Relaxed crystal structures

CdBeSi2N4 (I-4), relaxed in HSE06:
{"group": "I-4", "cell": {"a": 4.409, "c": 8.262}, "sites": [["Be", "2a", 0, 0, 0], ["Cd", "2c", 0, 0.5, 0.25], ["Si", "2b", 0, 0, 0.5], ["Si", "2d", 0, 0.5, 0.75], ["N", "8g", 0.2203, 0.2996, 0.8896]]}

CaCdSi2N4 (I-4), relaxed in HSE06:
{"group": "I-4", "cell": {"a": 4.993, "c": 7.647}, "sites": [["Ca", "2a", 0, 0, 0], ["Cd", "2c", 0, 0.5, 0.25], ["Si", "2b", 0, 0, 0.5], ["Si", "2d", 0, 0.5, 0.75], ["N", "8g", 0.2549, 0.348, 0.8717]]}

CdAl2SiN4 (Pmn21), relaxed in HSE06:
{"group": "Pmn2_1", "cell": {"a": 6.437, "b": 5.369, "c": 5.127}, "sites": [["Al", "4b", 0.249, 0.3331, 0], ["Cd", "2a", 0, 0.1641, 0.4994], ["Si", "2a", 0, 0.8139, 0.0018], ["N", "4b", 0.2103, 0.6571, 0.866], ["N", "2a", 0, 0.1375, 0.9371], ["N", "2a", 0, 0.7746, 0.3415]]}

CdAl3SiN5 (P21), relaxed in HSE06:
{"group": "P2_1", "cell": {"a": 6.382, "b": 5.105, "c": 13.534, "beta": 96.76}, "sites": [["Al", "2a", 0.0185, 0.4976, 0.0666], ["Al", "2a", 0.5147, 0.4977, 0.0665], ["Al", "2a", 0.0866, 0.0008, 0.3358], ["Al", "2a", 0.5786, 0.0012, 0.3331], ["Al", "2a", 0.1214, 0.499, 0.468], ["Al", "2a", 0.612, 0.5, 0.4691], ["Si", "2a", 0.7819, -0.0004, 0.127], ["Si", "2a", 0.3178, 0.5034, 0.2746], ["Cd", "2a", 0.2825, -0.0003, 0.1332], ["Cd", "2a", 0.8147, 0.5006, 0.2637], ["N", "2a", 0.9753, 0.8635, 0.0628], ["N", "2a", 0.5557, 0.8638, 0.0632], ["N", "2a", 0.7774, 0.3392, 0.1099], ["N", "2a", 0.2865, 0.4353, 0.1455], ["N", "2a", 0.8144, 0.9378, 0.2577], ["N", "2a", 0.3192, 0.8439, 0.2864], ["N", "2a", 0.1195, 0.3695, 0.3373], ["N", "2a", 0.5471, 0.3698, 0.3379], ["N", "2a", 0.1143, 0.8769, 0.4707], ["N", "2a", 0.6207, 0.8772, 0.4646]]}

CdAl2SiN4 (Cmc21), relaxed in HSE06:
{"group": "Cmc2_1", "cell": {"a": 6.424, "b": 10.741, "c": 5.15}, "sites": [["Al", "8b", 0.238, 0.0837, 0.5], ["N", "8b", 0.2124, 0.0817, 0.8678], ["Si", "4a", 0, 0.1626, 0.0025], ["N", "4a", 0, 0.1502, 0.34], ["Cd", "4a", 0, 0.3362, 0.5054], ["N", "4a", 0, 0.3275, 0.9356]]}

MgCdAlSi2N5 (P21), relaxed in HSE06:
{"group": "P2_1", "cell": {"a": 6.484, "b": 5.102, "c": 13.389, "beta": 95.52}, "sites": [["Al", "2a", 0.015, 0.498, 0.0667], ["Al", "2a", 0.5135, 0.4982, 0.0683], ["Mg", "2a", 0.0845, -0.0094, 0.337], ["Si", "2a", 0.5876, -0.0004, 0.3313], ["Si", "2a", 0.1191, 0.4951, 0.4727], ["Mg", "2a", 0.6172, 0.4882, 0.4693], ["Si", "2a", 0.772, 0.0001, 0.1258], ["Si", "2a", 0.3281, 0.5002, 0.2762], ["Cd", "2a", 0.2794, -0.0037, 0.1355], ["Cd", "2a", 0.8237, 0.495, 0.2677], ["N", "2a", 0.9733, 0.866, 0.0651], ["N", "2a", 0.5524, 0.8645, 0.0615], ["N", "2a", 0.7738, 0.341, 0.1102], ["N", "2a", 0.2773, 0.4367, 0.146], ["N", "2a", 0.7909, 0.9319, 0.2555], ["N", "2a", 0.359, 0.8378, 0.2911], ["N", "2a", 0.1291, 0.4004, 0.3469], ["N", "2a", 0.5452, 0.336, 0.3275], ["N", "2a", 0.0892, 0.8366, 0.4808], ["N", "2a", 0.6505, 0.905, 0.4564]]}

MgCdAlSi2N5 (I-42d), relaxed in HSE06:
{"group": "I-42d", "cell": {"a": 4.612, "c": 41.194}, "sites": [["Al", "4a", 0, 0, 0], ["Al", "4b", 0, 0, 0.5], ["Cd", "8c", 0, 0, 0.1991], ["Mg", "8c", 0, 0, 0.3981], ["Si", "8c", 0, 0, 0.1006], ["Si", "8c", 0, 0, 0.3007], ["N", "16e", 0.2956, 0.2122, 0.0238], ["N", "16e", 0.2651, 0.8199, 0.0773], ["N", "8d", 0.1816, 0.25, 0.125]]}

CdZnSi2N4 (Pc), relaxed in HSE06:
{"group": "Pn", "cell": {"a": 6.482, "b": 5.316, "c": 5.133, "beta": 90.11}, "sites": [["Zn", "2a", 0.25, 0.3361, 0], ["Si", "2a", 0.75, 0.3227, 0.001], ["Cd", "2a", 0.0013, 0.1703, 0.5001], ["Si", "2a", -0.0001, 0.8121, 0.0016], ["N", "2a", 0.2911, 0.3682, 0.3981], ["N", "2a", 0.7088, 0.3138, 0.3371], ["N", "2a", 0.9689, 0.1346, 0.9331], ["N", "2a", 0.029, 0.7788, 0.3386]]}

MgCdAlSi2N5 (P1), relaxed in HSE06:
{"group": "P1", "cell": {"a": 6.48, "b": 5.103, "c": 13.408, "alpha": 90.02, "beta": 95.78, "gamma": 89.97}, "sites": [["Al", "1a", 0.015, 0.498, 0.0667], ["Al", "1a", 0.5146, 0.4985, 0.0691], ["Al", "1a", 0.9852, 0.9967, 0.9345], ["Al", "1a", 0.4859, 0.9969, 0.9319], ["Mg", "1a", 0.0875, 0.9924, 0.3379], ["Mg", "1a", 0.6167, 0.4921, 0.4686], ["Mg", "1a", 0.7162, 0.4885, 0.8693], ["Mg", "1a", 0.1797, 0.9908, 0.738], ["Cd", "1a", 0.2809, 0.9967, 0.1364], ["Cd", "1a", 0.8273, 0.4952, 0.2688], ["Cd", "1a", 0.9134, 0.4965, 0.6686], ["Cd", "1a", 0.3848, 0.9959, 0.5336], ["Si", "1a", 0.5907, -0.0007, 0.331], ["Si", "1a", 0.1203, 0.4979, 0.4733], ["Si", "1a", 0.7733, 0.0005, 0.1261], ["Si", "1a", 0.3308, 0.5002, 0.2763], ["Si", "1a", 0.4116, 0.5007, 0.6769], ["Si", "1a", 0.8814, 0.9986, 0.5289], ["Si", "1a", 0.227, 0.4979, 0.8761], ["Si", "1a", 0.6721, 0.0008, 0.732], ["N", "1a", 0.9752, 0.8664, 0.0662], ["N", "1a", 0.5522, 0.8653, 0.062], ["N", "1a", 0.7752, 0.3417, 0.1111], ["N", "1a", 0.2783, 0.4366, 0.1461], ["N", "1a", 0.7935, 0.9321, 0.2555], ["N", "1a", 0.3617, 0.8374, 0.2913], ["N", "1a", 0.1347, 0.4011, 0.3483], ["N", "1a", 0.5481, 0.3353, 0.3278], ["N", "1a", 0.0797, 0.834, 0.4793], ["N", "1a", 0.6589, 0.8988, 0.4549], ["N", "1a", 0.0165, 0.3711, 0.9332], ["N", "1a", 0.4546, 0.3697, 0.9384], ["N", "1a", 0.2229, 0.844, 0.8848], ["N", "1a", 0.7258, 0.9143, 0.8591], ["N", "1a", 0.2156, 0.4028, 0.7499], ["N", "1a", 0.6331, 0.3385, 0.7256], ["N", "1a", 0.878, 0.9322, 0.6585], ["N", "1a", 0.4474, 0.8374, 0.6879], ["N", "1a", 0.9097, 0.3348, 0.5138], ["N", "1a", 0.3527, 0.4294, 0.5487]]}
